Relaxed surfaces of Cu2O (Pn-3m)

Miller indices refer to the conventional cell with roughly a = 4.2 Å. A slab's termination, or an adsorbate's site, needn't be the most stable one. Unless it was free, the lattice is the bulk crystal's, which may come from another functional.

A (111) slab with O beyond the crystal's formula (Cu18O10, net moment 1.7 μB), relaxed in r2SCAN+rVV10:
28
Lattice="5.9812 0 0 2.9906 5.1799 0 0 0 25.1282" pbc="T T F"
O 0 0 7.294
Cu 1.43 0.826 7.98
Cu 4.551 0.826 7.98
Cu 2.991 3.528 7.98
O 2.991 1.727 8.291
O 5.981 3.453 9.469
Cu 2.991 1.727 10.125
Cu 5.981 1.748 10.09
Cu 4.504 4.306 10.09
Cu 7.458 4.306 10.09
O 0 0 10.744
O 2.991 1.727 11.958
Cu 0 0 12.564
Cu 2.991 0 12.564
Cu 1.495 2.59 12.564
Cu 4.486 2.59 12.564
O 5.981 3.453 13.17
O 0 0 14.384
Cu 1.514 0.874 15.038
Cu 4.467 0.874 15.038
Cu 2.991 3.432 15.038
Cu 5.981 3.453 15.003
O 2.991 1.727 15.659
O 5.981 3.453 16.837
Cu 5.981 1.652 17.148
Cu 4.421 4.354 17.148
Cu 7.542 4.354 17.148
O 0 0 17.834

A (111) slab with O beyond the crystal's formula (Cu38O20), relaxed in r2SCAN+rVV10:
58
Lattice="5.9812 0 0 0 10.3598 0 0 0 25.1282" pbc="T T F"
O 2.991 5.284 7.111
O 0 0.182 7.264
Cu 1.594 4.391 7.797
Cu 4.387 4.391 7.797
Cu 0 1.855 7.889
Cu 2.991 6.92 7.876
Cu 1.465 9.72 7.901
Cu 4.517 9.72 7.901
Cu 2.991 2.336 8.024
O 2.991 8.741 8.2
O 0 3.633 8.317
O 0 6.867 9.245
O 2.991 1.775 9.842
Cu 1.472 6.14 10.016
Cu 4.509 6.14 10.016
Cu 0 8.522 9.983
Cu 2.991 8.664 10.041
Cu 0 3.553 10.154
Cu 1.492 0.814 10.268
Cu 4.489 0.814 10.268
Cu 2.991 3.549 10.356
O 2.991 5.355 10.746
O 0 10.21 10.747
O 2.991 8.643 11.883
O 0 3.443 11.985
Cu 1.505 7.762 12.512
Cu 4.476 7.762 12.512
Cu 0 0 12.564
Cu 2.991 0 12.564
Cu 1.505 2.598 12.616
Cu 4.476 2.598 12.616
Cu 0 5.18 12.564
Cu 2.991 5.18 12.564
O 0 6.917 13.143
O 2.991 1.717 13.245
O 0 0.15 14.381
O 2.991 5.005 14.383
Cu 2.991 6.81 14.772
Cu 1.492 9.545 14.861
Cu 4.489 9.545 14.861
Cu 0 6.806 14.974
Cu 2.991 1.696 15.087
Cu 0 1.838 15.145
Cu 1.472 4.22 15.113
Cu 4.509 4.22 15.113
O 2.991 8.585 15.286
O 0 3.492 15.883
O 0 6.727 16.811
O 2.991 1.619 16.928
Cu 2.991 8.023 17.104
Cu 1.465 0.639 17.227
Cu 4.517 0.639 17.227
Cu 0 8.505 17.239
Cu 2.991 3.439 17.252
Cu 1.594 5.969 17.331
Cu 4.387 5.969 17.331
O 0 10.178 17.865
O 2.991 5.076 18.017
